Relaxed point defects in CaBi2B2O7 (Pnma)

Each is one defect in a periodic cell, named by the atoms that it adds and removes. Nearby atoms may have rearranged, and its site needn't be the most stable one. Unless it was free, the lattice is the bulk crystal's, which may come from another functional.

Ti in place of one Bi atom (B16Bi15Ca8O56Ti, charge -1, atomic moments summing to 1.6 μB), loosely relaxed in r2SCAN+rVV10:
96
Lattice="-8.8565 0 5.4431 -8.8565 0 -5.4431 0 -12.4531 0" pbc="T T T"
O -9.299 -4.786 -4.193
O -9.819 -1.566 -3.94
O -7.971 -11.058 -3.833
O -7.925 -7.596 -3.815
Ca -11.743 -9.322 -2.993
Bi -11.894 -5.328 -2.994
Bi -11.838 -1.203 -3.031
O -5.522 -9.316 -2.877
O -7.694 -1.48 -2.924
B -8.911 -4.801 -2.849
B -9.056 -1.496 -2.772
B -8.656 -10.958 -2.66
B -8.628 -7.737 -2.661
O -7.538 -4.785 -2.727
O -10.018 -10.95 -2.534
O -9.981 -7.821 -2.522
O -12.186 -3.195 -2.475
Bi -5.895 -11.328 -2.389
Bi -5.909 -7.268 -2.416
Ca -5.937 -3.061 -2.397
O -9.744 -4.848 -1.776
O -9.732 -1.377 -1.597
O -7.903 -10.931 -1.483
O -7.886 -7.728 -1.47
O -12.334 -10.942 -1.238
O -3.477 -10.943 -1.231
O -12.27 -7.786 -1.235
O -3.444 -7.641 -1.236
O -5.208 -4.869 -1.136
O -14.21 -1.377 -1.105
O -5.277 -1.265 -1.104
O -14.655 -4.939 -0.867
Ca -10.551 -3.182 -0.375
Bi -10.332 -11.366 -0.343
Bi -1.474 -11.33 -0.303
Bi -10.28 -7.351 -0.318
Bi -1.405 -7.234 -0.339
O -7.608 -3.074 -0.298
O -14.445 -10.947 -0.186
O -5.592 -10.91 -0.184
O -14.39 -7.781 -0.198
O -5.569 -7.696 -0.206
Ca -1.483 -3.187 -0.222
O -16.565 -3.057 -0.182
B -13.083 -10.965 -0.055
B -4.233 -10.96 -0.054
B -13.032 -7.746 -0.067
B -4.208 -7.646 -0.069
O -12.336 -4.815 0.035
B -13.695 -4.831 0.117
B -4.598 -4.734 0.071
B -13.505 -1.463 0.056
B -4.612 -1.459 0.068
O -9.94 -9.364 0.2
Ca -16.166 -9.308 0.227
O -1.145 -9.307 0.156
Bi -7.379 -5.106 0.216
O -3.255 -1.562 0.205
O -12.143 -1.492 0.171
Ca -7.284 -9.295 0.289
O -3.247 -4.701 0.266
Bi -7.392 -1.086 0.337
Bi -16.235 -1.027 0.323
Ti -16.18 -4.673 0.659
O -12.386 -11.072 1.108
O -3.545 -11.088 1.111
O -12.349 -7.606 1.102
O -3.534 -7.555 1.114
O -5.439 -4.696 1.192
O -14.249 -1.453 1.241
O -5.378 -1.497 1.239
O -9.937 -4.751 1.324
O -14.263 -4.745 1.385
O -9.804 -1.564 1.449
O -7.958 -11.082 1.63
O -8.005 -7.523 1.592
Bi -11.913 -5.143 2.353
O -7.82 -4.611 2.366
Bi -11.783 -1.106 2.386
Ca -11.743 -9.316 2.509
B -9.172 -4.721 2.5
O -7.701 -1.527 2.519
O -5.576 -9.283 2.554
B -9.063 -1.529 2.638
B -8.654 -10.98 2.796
B -8.67 -7.661 2.769
O -12.228 -3.101 2.816
O -10.016 -10.96 2.925
O -10.032 -7.711 2.902
Bi -5.882 -11.302 3.031
Ca -6.025 -3.179 3.007
Bi -5.896 -7.208 3.11
O -9.869 -4.847 3.67
O -9.767 -1.416 3.799
O -7.901 -10.953 3.973
O -7.941 -7.689 3.964

Ti in place of one Bi atom (B16Bi15Ca8O56Ti, charge -3, atomic moments summing to 1.6 μB), relaxed in r2SCAN+rVV10:
96
Lattice="-8.8565 0 5.4431 -8.8565 0 -5.4431 0 -12.4531 0" pbc="T T T"
O -9.303 -4.87 -4.239
O -7.823 -10.984 -3.807
O -7.898 -7.592 -3.803
O -9.938 -1.865 -3.739
Ca -11.662 -9.387 -3.056
Bi -11.89 -5.35 -2.996
Bi -11.951 -1.297 -2.952
O -7.724 -1.336 -3.025
O -5.543 -9.309 -2.875
B -8.931 -4.768 -2.899
O -7.576 -4.602 -2.758
O -9.981 -11.064 -2.666
B -8.613 -10.969 -2.698
B -8.61 -7.725 -2.655
B -9.055 -1.515 -2.728
O -9.962 -7.835 -2.533
Ca -5.922 -2.962 -2.501
Bi -5.888 -7.294 -2.427
O -12.29 -3.289 -2.426
Bi -5.844 -11.344 -2.325
O -9.77 -4.843 -1.825
O -7.967 -10.919 -1.47
O -7.872 -7.689 -1.464
O -9.586 -1.312 -1.485
O -12.256 -10.957 -1.279
O -3.438 -7.679 -1.252
O -3.774 -10.891 -1.233
O -12.257 -7.881 -1.245
O -13.964 -1.373 -1.2
O -5.28 -4.767 -1.106
O -5.269 -1.302 -1.089
O -14.647 -4.883 -0.866
Bi -10.248 -11.44 -0.412
O -14.355 -10.774 -0.265
Bi -10.288 -7.403 -0.299
Bi -1.361 -7.396 -0.305
Ca -10.432 -3.174 -0.34
Bi -1.404 -11.617 -0.204
O -14.375 -7.714 -0.202
O -5.557 -7.702 -0.205
Ca -1.483 -3.219 -0.21
O -7.729 -3.05 -0.22
O -16.615 -2.95 -0.177
O -5.79 -11.02 -0.089
B -13.011 -10.917 -0.098
B -13.018 -7.793 -0.08
B -4.192 -7.684 -0.083
B -4.405 -10.975 -0.001
B -13.352 -1.456 0.005
O -9.889 -9.396 0.131
O -12.329 -4.855 0.053
B -13.691 -4.824 0.128
B -4.627 -4.703 0.088
B -4.641 -1.515 0.096
O -11.954 -1.433 0.074
O -1.072 -9.438 0.203
Ca -16.148 -9.287 0.198
Bi -7.37 -5.064 0.21
O -3.276 -4.733 0.246
Bi -16.438 -0.697 0.243
Ca -7.335 -9.303 0.301
O -3.294 -1.661 0.275
Bi -7.455 -1.04 0.403
Ti -16.184 -4.522 0.627
O -12.354 -11.076 1.082
O -12.323 -7.709 1.091
O -3.5 -7.616 1.091
O -3.789 -11.073 1.201
O -5.445 -4.69 1.228
O -13.96 -1.507 1.247
O -9.932 -4.789 1.328
O -5.418 -1.543 1.261
O -14.268 -4.734 1.387
O -9.733 -1.553 1.436
O -8.076 -11.108 1.59
O -8.038 -7.503 1.583
Bi -11.851 -1.104 2.308
Bi -11.903 -5.157 2.359
O -7.823 -4.593 2.381
O -5.627 -9.206 2.498
B -9.169 -4.744 2.509
Ca -11.746 -9.424 2.59
O -7.718 -1.444 2.625
B -9.089 -1.525 2.671
B -8.656 -11.009 2.819
B -8.67 -7.685 2.771
O -12.177 -3.135 2.809
O -10.021 -7.838 2.917
Bi -5.795 -11.241 2.98
O -10.005 -11.095 3.053
Bi -5.881 -7.153 3.107
Ca -6.072 -3.12 3.076
O -9.876 -4.896 3.664
O -9.869 -1.5 3.78
O -7.8 -10.865 3.908
O -7.935 -7.66 3.961

Ti in place of one Bi atom (B16Bi15Ca8O56Ti, charge -2, atomic moments summing to 0.8 μB), loosely relaxed in r2SCAN+rVV10:
96
Lattice="-8.8565 0 5.4431 -8.8565 0 -5.4431 0 -12.4531 0" pbc="T T T"
O -9.556 -4.724 -4.009
O -9.755 -1.526 -3.964
O -8.149 -7.584 -3.877
O -8.02 -11.272 -3.796
Ca -11.724 -9.221 -3.142
Bi -11.901 -5.226 -3.029
O -7.625 -1.641 -2.977
Bi -11.755 -1.118 -3.037
O -5.824 -9.361 -2.91
O -7.574 -4.76 -2.769
B -8.978 -1.54 -2.801
B -8.757 -7.699 -2.653
B -8.949 -4.782 -2.738
B -8.698 -11.081 -2.626
O -10.058 -10.964 -2.5
O -10.116 -7.675 -2.475
O -12.002 -3.129 -2.523
Ca -5.823 -3.132 -2.522
Bi -5.9 -11.368 -2.368
Bi -5.829 -7.316 -2.36
O -9.725 -4.909 -1.643
O -9.633 -1.392 -1.621
O -7.938 -11.05 -1.457
O -7.966 -7.753 -1.531
O -13.814 -4.999 -1.378
O -3.81 -7.716 -1.267
O -12.374 -10.873 -1.2
O -3.526 -10.923 -1.213
O -12.393 -7.747 -1.195
O -5.208 -4.824 -1.114
O -14.125 -1.408 -1.121
O -5.27 -1.374 -1.096
Bi -10.398 -11.293 -0.296
Bi -10.408 -7.305 -0.275
Ca -10.397 -3.153 -0.302
O -16.458 -3.148 -0.267
Bi -1.474 -11.304 -0.249
O -14.481 -11.005 -0.152
O -5.638 -10.922 -0.178
O -14.535 -7.936 -0.209
Bi -0.568 -6.715 -0.191
O -7.674 -3.151 -0.179
Ca -1.5 -3.08 -0.208
O -5.807 -7.534 -0.128
B -13.421 -4.859 -0.074
B -4.272 -10.961 -0.04
B -13.122 -10.923 -0.013
B -13.182 -7.806 -0.041
B -4.403 -7.57 -0.021
B -13.425 -1.463 0.044
B -4.539 -4.69 0.061
B -4.592 -1.496 0.08
O -9.948 -9.318 0.189
Ca -7.378 -9.317 0.223
O -12.071 -4.815 0.223
O -3.191 -4.593 0.224
O -12.064 -1.459 0.162
O -3.231 -1.514 0.209
Ca -16.272 -9.452 0.327
O -1.135 -9.384 0.302
Bi -7.296 -5.211 0.277
Bi -16.179 -1.081 0.287
Bi -7.363 -1.15 0.316
Ti -16.33 -4.766 0.644
O -14.324 -4.759 0.974
O -3.615 -11.105 1.141
O -12.421 -10.981 1.155
O -12.547 -7.665 1.156
O -3.811 -7.431 1.188
O -5.306 -4.717 1.234
O -14.175 -1.459 1.223
O -5.346 -1.542 1.252
O -9.773 -4.734 1.381
O -9.76 -1.528 1.448
O -8.017 -7.513 1.514
O -7.954 -11.078 1.667
Bi -11.729 -5.201 2.421
Bi -11.746 -1.103 2.4
O -5.616 -9.335 2.509
O -7.678 -4.717 2.466
O -7.66 -1.561 2.525
B -8.804 -7.717 2.61
B -9.033 -4.691 2.553
B -9.018 -1.531 2.635
Ca -11.686 -9.218 2.662
O -10.123 -7.454 2.684
B -8.654 -10.998 2.836
O -12.183 -3.118 2.787
Bi -5.89 -11.329 3.035
O -10.01 -10.888 2.952
Ca -5.97 -3.187 3.006
Bi -6.045 -7.335 3.117
O -9.802 -4.689 3.695
O -8.095 -8.102 3.781
O -9.729 -1.429 3.787
O -7.909 -11.104 4.015

Ti in place of one Bi atom (B16Bi15Ca8O56Ti, charge +1), loosely relaxed in HSE06:
96
Lattice="-8.8565 0 5.4431 -8.8565 0 -5.4431 0 -12.4531 0" pbc="T T T"
O -7.944 -6.894 -4.104
O -9.822 -4.723 -3.967
O -7.87 -11.183 -3.883
O -9.904 -1.57 -3.906
Ca -11.603 -9.331 -3.051
Bi -11.798 -5.197 -3.082
O -5.659 -9.325 -3.02
Bi -11.905 -1.189 -3.05
B -8.545 -7.321 -2.913
B -9.154 -4.629 -2.752
O -7.795 -4.519 -2.817
O -7.814 -1.497 -2.834
B -8.55 -11.035 -2.713
O -9.883 -7.516 -2.738
B -9.17 -1.511 -2.722
O -9.905 -10.974 -2.59
O -12.266 -3.201 -2.513
Bi -5.802 -11.344 -2.403
Bi -5.68 -7.327 -2.403
Ca -6.034 -3.031 -2.273
O -7.746 -7.565 -1.807
O -9.879 -4.762 -1.625
O -9.885 -1.405 -1.575
O -7.802 -10.996 -1.539
O -12.212 -10.951 -1.281
O -3.359 -10.911 -1.276
O -3.395 -7.768 -1.295
O -12.156 -7.735 -1.324
O -5.357 -4.916 -1.056
O -14.379 -1.552 -0.982
O -5.358 -1.241 -1.045
O -14.819 -5.03 -0.735
Bi -10.243 -11.36 -0.416
Bi -10.194 -7.33 -0.437
Bi -1.387 -7.322 -0.38
Bi -1.399 -11.316 -0.326
O -5.477 -10.853 -0.254
O -5.508 -7.783 -0.278
Ca -1.621 -3.158 -0.26
Ca -10.692 -3.123 -0.262
O -14.307 -10.975 -0.203
O -14.242 -7.866 -0.222
O -7.554 -3.112 -0.208
B -12.951 -10.981 -0.095
B -4.126 -10.927 -0.112
B -12.893 -7.769 -0.135
B -4.148 -7.745 -0.117
O -9.787 -9.34 -0.018
B -4.683 -4.808 0.115
O -16.74 -3.339 0.132
B -4.685 -1.447 0.111
Ca -7.243 -9.358 0.219
O -1.014 -9.313 0.207
B -13.867 -4.827 0.236
O -12.528 -4.739 0.171
O -3.329 -4.73 0.233
O -3.335 -1.57 0.23
B -13.651 -1.535 0.16
Ca -16.009 -9.353 0.288
Bi -7.407 -5.128 0.294
O -12.293 -1.515 0.255
Bi -16.359 -1.158 0.435
Bi -7.423 -1.12 0.394
Ti -16.281 -4.929 0.765
O -3.438 -11.074 1.048
O -12.155 -7.644 1
O -3.472 -7.611 1.04
O -12.232 -11.071 1.052
O -5.445 -4.826 1.284
O -14.384 -1.486 1.345
O -5.439 -1.495 1.283
O -10.001 -4.743 1.374
O -14.503 -4.724 1.48
O -9.892 -1.547 1.487
O -7.831 -11.096 1.649
O -7.841 -7.608 1.62
Ca -11.566 -9.368 2.423
Bi -11.906 -5.104 2.399
O -7.872 -4.657 2.406
Bi -11.842 -1.091 2.41
B -9.217 -4.741 2.536
O -7.773 -1.618 2.527
O -5.482 -9.345 2.553
B -9.126 -1.552 2.657
B -8.525 -10.984 2.813
B -8.539 -7.741 2.777
O -9.879 -10.93 2.938
O -9.893 -7.784 2.904
O -12.243 -3.1 2.878
Ca -6.067 -3.228 3.009
Bi -5.808 -11.339 3.063
Bi -5.839 -7.361 3.096
O -9.909 -4.868 3.705
O -9.798 -1.434 3.828
O -7.777 -10.976 3.989
O -7.801 -7.774 3.962

Ti in place of one Bi atom (B16Bi15Ca8O56Ti, charge -1, atomic moments summing to 1.6 μB), loosely relaxed in HSE06:
96
Lattice="-8.8565 0 5.4431 -8.8565 0 -5.4431 0 -12.4531 0" pbc="T T T"
O -9.317 -4.791 -4.206
O -9.866 -1.566 -3.956
O -7.913 -11.035 -3.807
O -7.873 -7.583 -3.8
Ca -11.695 -9.319 -3.007
Bi -11.903 -5.314 -3.011
Bi -11.862 -1.219 -3.046
O -5.511 -9.311 -2.872
B -8.942 -4.79 -2.864
O -7.745 -1.504 -2.944
B -9.102 -1.501 -2.796
B -8.58 -7.733 -2.654
O -7.577 -4.749 -2.734
B -8.606 -10.947 -2.645
O -9.963 -10.929 -2.525
O -9.927 -7.826 -2.524
O -12.179 -3.196 -2.492
Bi -5.872 -11.313 -2.379
Bi -5.895 -7.284 -2.39
Ca -5.971 -3.057 -2.389
O -9.78 -4.838 -1.801
O -9.78 -1.378 -1.628
O -7.859 -10.938 -1.47
O -7.841 -7.733 -1.469
O -12.288 -10.937 -1.251
O -12.223 -7.773 -1.254
O -3.433 -10.942 -1.242
O -3.415 -7.658 -1.25
O -5.281 -4.851 -1.1
O -14.246 -1.396 -1.088
O -5.337 -1.286 -1.073
O -14.69 -4.953 -0.851
Bi -10.311 -11.349 -0.359
Ca -10.576 -3.177 -0.403
Bi -1.452 -11.306 -0.322
Bi -10.247 -7.37 -0.35
Bi -1.397 -7.256 -0.348
O -7.656 -3.071 -0.261
O -14.389 -10.919 -0.196
O -5.541 -10.89 -0.198
O -14.335 -7.788 -0.212
O -5.529 -7.722 -0.214
Ca -1.517 -3.198 -0.23
O -16.57 -3.059 -0.17
B -13.034 -10.954 -0.072
B -4.188 -10.949 -0.072
B -12.982 -7.746 -0.09
B -4.175 -7.666 -0.085
O -12.379 -4.799 0.044
B -13.733 -4.831 0.127
B -4.66 -4.723 0.098
B -13.541 -1.476 0.067
B -4.664 -1.476 0.088
O -9.919 -9.362 0.175
Ca -16.119 -9.296 0.247
O -1.138 -9.306 0.159
Bi -7.411 -5.084 0.23
O -3.313 -1.585 0.214
O -12.185 -1.518 0.181
Ca -7.253 -9.298 0.303
O -3.314 -4.684 0.277
Bi -16.253 -1.056 0.334
Bi -7.415 -1.108 0.365
Ti -16.202 -4.672 0.672
O -12.336 -11.064 1.084
O -3.498 -11.073 1.086
O -12.291 -7.619 1.07
O -3.495 -7.573 1.086
O -5.494 -4.693 1.217
O -14.286 -1.455 1.245
O -9.984 -4.731 1.322
O -5.423 -1.509 1.257
O -14.294 -4.738 1.39
O -9.849 -1.547 1.443
O -7.956 -7.549 1.627
O -7.911 -11.071 1.655
Bi -11.937 -5.122 2.308
O -7.875 -4.613 2.366
Bi -11.805 -1.114 2.359
Ca -11.704 -9.328 2.482
B -9.223 -4.716 2.494
O -7.756 -1.546 2.52
O -5.556 -9.277 2.566
B -9.114 -1.533 2.628
B -8.606 -10.962 2.815
B -8.627 -7.678 2.795
O -12.255 -3.103 2.795
O -9.962 -10.936 2.943
O -9.982 -7.748 2.926
Ca -6.086 -3.19 3.043
Bi -5.865 -11.277 3.063
Bi -5.891 -7.228 3.126
O -9.92 -4.844 3.655
O -9.823 -1.437 3.78
O -7.852 -10.931 3.984
O -7.897 -7.68 3.984

Ti in place of one Bi atom (B16Bi15Ca8O56Ti, charge -2, atomic moments summing to 0.9 μB), loosely relaxed in HSE06:
96
Lattice="-8.8565 0 5.4431 -8.8565 0 -5.4431 0 -12.4531 0" pbc="T T T"
O -9.568 -4.656 -3.958
O -9.78 -1.515 -3.974
O -8.113 -7.656 -3.861
O -7.946 -11.242 -3.779
Ca -11.566 -9.205 -3.251
Bi -11.904 -5.181 -2.984
O -7.656 -1.667 -2.99
Bi -11.754 -1.124 -3.037
O -5.706 -9.367 -2.877
B -9.004 -1.556 -2.817
B -8.977 -4.753 -2.692
O -7.604 -4.75 -2.705
B -8.645 -11.076 -2.623
B -8.713 -7.735 -2.635
O -10 -10.977 -2.506
O -10.06 -7.674 -2.456
O -12.015 -3.121 -2.513
Ca -5.828 -3.115 -2.47
Bi -5.879 -11.354 -2.354
Bi -5.826 -7.345 -2.329
O -9.765 -4.89 -1.616
O -9.661 -1.422 -1.644
O -7.896 -11.052 -1.455
O -7.905 -7.803 -1.534
O -12.393 -7.774 -1.264
O -3.788 -7.71 -1.272
O -13.829 -4.964 -1.347
O -12.351 -10.899 -1.243
O -3.502 -10.93 -1.211
O -5.223 -4.8 -1.061
O -14.162 -1.407 -1.089
O -5.288 -1.372 -1.066
Bi -10.394 -11.31 -0.326
Bi -1.479 -11.327 -0.291
O -14.535 -7.954 -0.289
Bi -10.456 -7.342 -0.254
O -16.467 -3.112 -0.261
Ca -10.417 -3.146 -0.29
O -14.452 -10.975 -0.197
O -5.604 -10.913 -0.182
Ca -1.532 -3.084 -0.215
B -13.094 -10.928 -0.061
B -13.188 -7.834 -0.123
O -5.779 -7.543 -0.131
Bi -0.452 -6.648 -0.132
O -7.661 -3.14 -0.142
B -4.246 -10.958 -0.041
B -4.38 -7.584 -0.031
B -13.444 -4.832 -0.047
O -9.944 -9.339 0.13
B -4.553 -4.687 0.11
B -13.459 -1.475 0.066
B -4.622 -1.495 0.109
O -12.097 -4.809 0.248
O -12.103 -1.501 0.184
O -3.266 -1.535 0.242
Ca -16.281 -9.454 0.288
O -1.12 -9.443 0.297
Ca -7.36 -9.331 0.255
Bi -7.296 -5.18 0.288
O -3.211 -4.591 0.276
Bi -16.178 -1.088 0.312
Bi -7.37 -1.144 0.345
Ti -16.329 -4.674 0.728
O -14.334 -4.705 1.002
O -3.589 -11.097 1.134
O -12.393 -10.988 1.1
O -12.532 -7.708 1.063
O -3.805 -7.476 1.183
O -14.201 -1.458 1.243
O -5.329 -4.723 1.27
O -5.378 -1.528 1.273
O -9.808 -4.687 1.419
O -9.789 -1.517 1.436
O -7.959 -7.51 1.52
O -7.986 -11.135 1.635
Bi -11.732 -5.193 2.421
Bi -11.753 -1.131 2.383
O -5.775 -9.359 2.458
O -10.136 -7.499 2.508
O -7.704 -4.717 2.471
O -7.702 -1.572 2.52
Ca -11.713 -9.218 2.648
B -8.81 -7.662 2.573
B -9.051 -4.692 2.573
B -9.055 -1.54 2.62
B -8.656 -11.013 2.808
O -12.177 -3.127 2.808
O -10.004 -10.889 2.95
Bi -5.887 -11.336 3.035
Bi -6.022 -7.361 3.038
Ca -6.015 -3.183 3.047
O -9.802 -4.738 3.721
O -8.126 -7.913 3.791
O -9.771 -1.461 3.763
O -7.891 -11.078 3.973

V in place of one Ca atom (B16Bi16Ca7O56V, charge +1, atomic moments summing to 1.9 μB), loosely relaxed in r2SCAN+rVV10:
96
Lattice="-8.8565 0 5.4431 -8.8565 0 -5.4431 0 -12.4531 0" pbc="T T T"
O -8.036 -10.767 -3.952
O -8.039 -7.911 -3.952
O -9.765 -4.765 -3.975
O -9.765 -1.467 -3.976
Bi -11.775 -5.128 -3.053
Bi -11.771 -1.095 -3.051
Ca -11.858 -9.344 -2.955
O -7.643 -4.794 -2.934
O -7.643 -1.437 -2.935
B -9.009 -4.797 -2.8
B -9.009 -1.435 -2.801
B -8.717 -10.839 -2.746
O -5.379 -9.342 -2.74
B -8.718 -7.842 -2.745
O -10.069 -10.918 -2.599
O -10.071 -7.763 -2.597
O -12.126 -3.116 -2.582
Ca -5.955 -3.116 -2.458
Bi -5.902 -11.335 -2.437
Bi -5.901 -7.349 -2.437
O -7.932 -10.903 -1.604
O -7.933 -7.781 -1.603
O -9.695 -4.887 -1.626
O -9.693 -1.345 -1.626
O -12.393 -10.97 -1.232
O -3.553 -11.023 -1.248
O -12.394 -7.716 -1.231
O -3.553 -7.661 -1.247
O -5.262 -4.883 -1.13
O -14.113 -4.849 -1.109
O -14.114 -1.389 -1.108
O -5.264 -1.35 -1.128
Bi -10.373 -11.368 -0.373
Bi -10.372 -7.318 -0.366
Bi -1.597 -11.456 -0.315
Bi -1.596 -7.231 -0.318
Ca -1.487 -3.115 -0.277
O -5.675 -10.991 -0.216
O -5.674 -7.693 -0.215
O -16.547 -3.117 -0.183
Ca -10.296 -3.115 -0.236
O -7.658 -3.116 -0.17
O -14.488 -10.977 -0.118
B -4.317 -11.009 -0.069
O -14.49 -7.717 -0.12
B -4.316 -7.675 -0.067
B -13.125 -10.997 -0.027
B -13.127 -7.692 -0.027
B -4.566 -4.774 0.034
B -4.567 -1.459 0.034
V -16.826 -9.339 0.142
O -9.977 -9.342 0.116
O -1.117 -9.34 0.068
B -13.415 -4.725 0.053
B -13.415 -1.51 0.054
Ca -7.377 -9.34 0.228
O -3.2 -4.772 0.166
O -12.052 -4.71 0.18
O -12.052 -1.524 0.181
O -3.201 -1.462 0.168
Bi -16.156 -5.111 0.298
Bi -7.318 -5.148 0.34
Bi -16.155 -1.121 0.302
Bi -7.319 -1.083 0.337
O -12.386 -11.117 1.112
O -3.609 -11.09 1.09
O -12.39 -7.568 1.112
O -3.609 -7.592 1.092
O -14.167 -4.69 1.232
O -5.312 -4.738 1.218
O -14.166 -1.543 1.234
O -5.312 -1.496 1.22
O -9.743 -4.756 1.509
O -9.741 -1.475 1.509
O -7.977 -11.027 1.723
O -7.976 -7.657 1.723
Bi -11.77 -5.127 2.369
Bi -11.768 -1.1 2.374
Ca -11.787 -9.342 2.495
O -7.622 -4.763 2.543
O -7.62 -1.469 2.544
O -5.502 -9.342 2.571
B -8.986 -4.807 2.682
B -8.984 -1.425 2.682
B -8.704 -10.886 2.856
B -8.706 -7.796 2.856
O -12.029 -3.117 2.937
Ca -5.907 -3.121 2.934
O -10.06 -10.947 2.964
O -10.062 -7.735 2.963
Bi -5.935 -11.319 3.123
Bi -5.939 -7.365 3.122
O -9.654 -4.948 3.864
O -9.652 -1.285 3.864
O -7.953 -10.754 4.061
O -7.957 -7.925 4.061

V in place of one Ca atom (B16Bi16Ca7O56V, charge -1, atomic moments summing to 3.5 μB), loosely relaxed in r2SCAN+rVV10:
96
Lattice="-8.8565 0 5.4431 -8.8565 0 -5.4431 0 -12.4531 0" pbc="T T T"
O -9.785 -4.761 -3.972
O -9.783 -1.474 -3.965
O -8.019 -11.002 -3.903
O -7.928 -7.89 -3.866
Bi -11.826 -1.074 -3.052
Ca -11.796 -9.338 -2.972
Bi -11.82 -5.127 -3.047
O -7.667 -4.788 -2.935
O -7.669 -1.472 -2.923
B -9.032 -4.793 -2.796
B -9.035 -1.453 -2.785
B -8.68 -10.929 -2.704
O -5.351 -9.333 -2.734
B -8.649 -7.844 -2.705
O -10.011 -7.794 -2.589
O -12.15 -3.098 -2.58
O -10.043 -10.945 -2.55
Bi -5.917 -7.354 -2.474
Ca -5.963 -3.106 -2.482
Bi -5.885 -11.331 -2.447
O -9.714 -4.882 -1.621
O -9.705 -1.351 -1.607
O -7.909 -10.914 -1.544
O -7.916 -7.748 -1.518
O -3.469 -7.647 -1.25
O -3.503 -11.006 -1.247
O -12.387 -10.914 -1.228
O -12.325 -7.697 -1.241
O -14.132 -4.788 -1.113
O -5.296 -4.833 -1.113
O -5.263 -1.357 -1.141
O -14.135 -1.33 -1.124
Bi -10.284 -7.338 -0.37
Bi -10.339 -11.366 -0.342
Bi -1.507 -11.443 -0.331
Bi -1.487 -7.294 -0.301
Ca -1.502 -3.112 -0.258
O -5.619 -10.984 -0.208
O -14.497 -10.813 -0.164
O -5.604 -7.68 -0.225
O -16.591 -3.103 -0.157
Ca -10.334 -3.111 -0.24
O -7.711 -3.111 -0.154
B -4.261 -11.006 -0.069
B -4.247 -7.653 -0.085
O -14.408 -7.59 -0.124
B -13.133 -10.9 -0.036
B -13.049 -7.632 -0.038
B -4.6 -4.733 0.049
B -13.455 -1.463 0.047
B -4.592 -1.457 0.037
V -16.679 -9.455 0.115
O -1.109 -9.368 0.111
O -9.951 -9.35 0.143
B -13.446 -4.702 0.057
Ca -7.303 -9.338 0.231
O -12.084 -4.701 0.193
O -3.237 -4.716 0.181
O -12.09 -1.502 0.178
O -3.226 -1.473 0.178
Bi -16.194 -5.123 0.287
Bi -7.355 -5.141 0.322
Bi -16.249 -1.064 0.32
Bi -7.389 -1.067 0.31
O -12.442 -11.064 1.126
O -3.568 -11.097 1.102
O -12.321 -7.551 1.114
O -3.548 -7.576 1.088
O -14.199 -4.688 1.235
O -5.338 -4.715 1.238
O -14.197 -1.496 1.231
O -5.339 -1.475 1.218
O -9.772 -4.76 1.495
O -9.783 -1.482 1.484
O -7.967 -11.056 1.646
O -7.965 -7.615 1.655
Bi -11.81 -5.157 2.392
Bi -11.827 -1.088 2.384
Ca -11.751 -9.329 2.502
O -5.488 -9.319 2.529
O -7.654 -4.736 2.538
O -7.666 -1.478 2.519
B -9.018 -4.787 2.67
B -9.03 -1.452 2.658
B -8.68 -10.963 2.798
B -8.647 -7.788 2.817
O -10.042 -10.969 2.917
O -12.109 -3.117 2.895
Ca -5.935 -3.079 2.942
O -10.004 -7.762 2.962
Bi -5.884 -11.314 3.103
Bi -5.894 -7.342 3.12
O -9.69 -4.912 3.849
O -9.693 -1.341 3.843
O -7.945 -10.936 3.998
O -7.879 -7.91 3.994
